Relaxed crystal structures

Eu3Cu2Zn2P4 (P-3m1), relaxed in r2SCAN:
{"group": "P-3m1", "cell": {"a": 4.045, "c": 15.139}, "sites": [["Eu", "1a", 0, 0, 0], ["Eu", "2c", 0, 0, 0.2715], ["Cu", "2d", "1/3", "2/3", 0.1361], ["Zn", "2d", "1/3", "2/3", 0.5608], ["P", "2d", "1/3", "2/3", 0.3947], ["P", "2d", "1/3", "2/3", 0.8636]]}

LiZrCu2P2 (P-3m1), no spin, relaxed in r2SCAN:
{"group": "P-3m1", "cell": {"a": 3.846, "c": 7.109}, "sites": [["Zr", "1a", 0, 0, 0], ["Li", "1b", 0, 0, 0.5], ["Cu", "2d", "1/3", "2/3", 0.7482], ["P", "2d", "1/3", "2/3", 0.242]]}

HfZrCuP2 (P-3m1), relaxed in r2SCAN:
{"group": "P-3m1", "cell": {"a": 3.788, "c": 13.04}, "sites": [["P", "1a", 0, 0, 0], ["P", "1b", 0, 0, 0.5], ["Zr", "2d", "1/3", "2/3", 0.1074], ["Hf", "2d", "1/3", "2/3", 0.3963], ["Cu", "2c", 0, 0, 0.2553], ["P", "2d", "1/3", "2/3", 0.7467]]}

Hf3Cu2P4 (P-3m1), relaxed in r2SCAN:
{"group": "P-3m1", "cell": {"a": 3.737, "c": 12.406}, "sites": [["Hf", "1a", 0, 0, 0], ["Hf", "2c", 0, 0, 0.2532], ["Cu", "2d", "1/3", "2/3", 0.5667], ["P", "2d", "1/3", "2/3", 0.374], ["P", "2d", "1/3", "2/3", 0.8746]]}

ScCuZnP2 (P-3m1), relaxed in r2SCAN:
{"group": "P-3m1", "cell": {"a": 3.868, "c": 12.619}, "sites": [["Sc", "2c", 0, 0, 0.2307], ["Cu", "2d", "1/3", "2/3", 0.0659], ["Zn", "2d", "1/3", "2/3", 0.5699], ["P", "2d", "1/3", "2/3", 0.3689], ["P", "2d", "1/3", "2/3", 0.8773]]}

LuCuBeP2 (P-3m1), no spin, relaxed in r2SCAN:
{"group": "P-3m1", "cell": {"a": 3.81, "c": 12.546}, "sites": [["Lu", "2c", 0, 0, 0.242], ["Cu", "2d", "1/3", "2/3", 0.0673], ["Be", "2d", "1/3", "2/3", 0.5647], ["P", "2d", "1/3", "2/3", 0.3885], ["P", "2d", "1/3", "2/3", 0.8769]]}

Ti3Cu2P4 (P-3m1), relaxed in r2SCAN:
{"group": "P-3m1", "cell": {"a": 3.625, "c": 11.879}, "sites": [["Ti", "1a", 0, 0, 0], ["Ti", "2c", 0, 0, 0.2457], ["Cu", "2d", "1/3", "2/3", 0.5661], ["P", "2d", "1/3", "2/3", 0.3637], ["P", "2d", "1/3", "2/3", 0.8789]]}

ScTi2Cu2P4 (P-3m1), no spin, relaxed in r2SCAN:
{"group": "P-3m1", "cell": {"a": 3.662, "c": 12.178}, "sites": [["Sc", "1a", 0, 0, 0], ["Ti", "2c", 0, 0, 0.2546], ["Cu", "2d", "1/3", "2/3", 0.566], ["P", "2d", "1/3", "2/3", 0.3694], ["P", "2d", "1/3", "2/3", 0.866]]}

MgTi2Cu2P4 (P-3m1), relaxed in r2SCAN:
{"group": "P-3m1", "cell": {"a": 3.652, "c": 12.184}, "sites": [["Mg", "1a", 0, 0, 0], ["Ti", "2c", 0, 0, 0.2535], ["Cu", "2d", "1/3", "2/3", 0.566], ["P", "2d", "1/3", "2/3", 0.3697], ["P", "2d", "1/3", "2/3", 0.8643]]}

Sc2HfCu2P4 (P-3m1), no spin, relaxed in r2SCAN:
{"group": "P-3m1", "cell": {"a": 3.76, "c": 12.545}, "sites": [["Hf", "1a", 0, 0, 0], ["Sc", "2c", 0, 0, 0.2611], ["Cu", "2d", "1/3", "2/3", 0.5656], ["P", "2d", "1/3", "2/3", 0.3753], ["P", "2d", "1/3", "2/3", 0.8772]]}

Zr4CuP5 (P-3m1), relaxed in r2SCAN:
{"group": "P-3m1", "cell": {"a": 3.695, "c": 15.058}, "sites": [["Cu", "1a", 0, 0, 0], ["P", "2d", "1/3", "2/3", 0.0874], ["Zr", "2c", 0, 0, 0.1908], ["P", "2d", "1/3", "2/3", 0.7051], ["Zr", "2d", "1/3", "2/3", 0.3973], ["P", "1b", 0, 0, 0.5]]}

Sc2TaCu2P4 (P-3m1), relaxed in r2SCAN:
{"group": "P-3m1", "cell": {"a": 3.702, "c": 12.457}, "sites": [["Ta", "1a", 0, 0, 0], ["Sc", "2c", 0, 0, 0.2554], ["Cu", "2d", "1/3", "2/3", 0.5649], ["P", "2d", "1/3", "2/3", 0.3727], ["P", "2d", "1/3", "2/3", 0.8829]]}
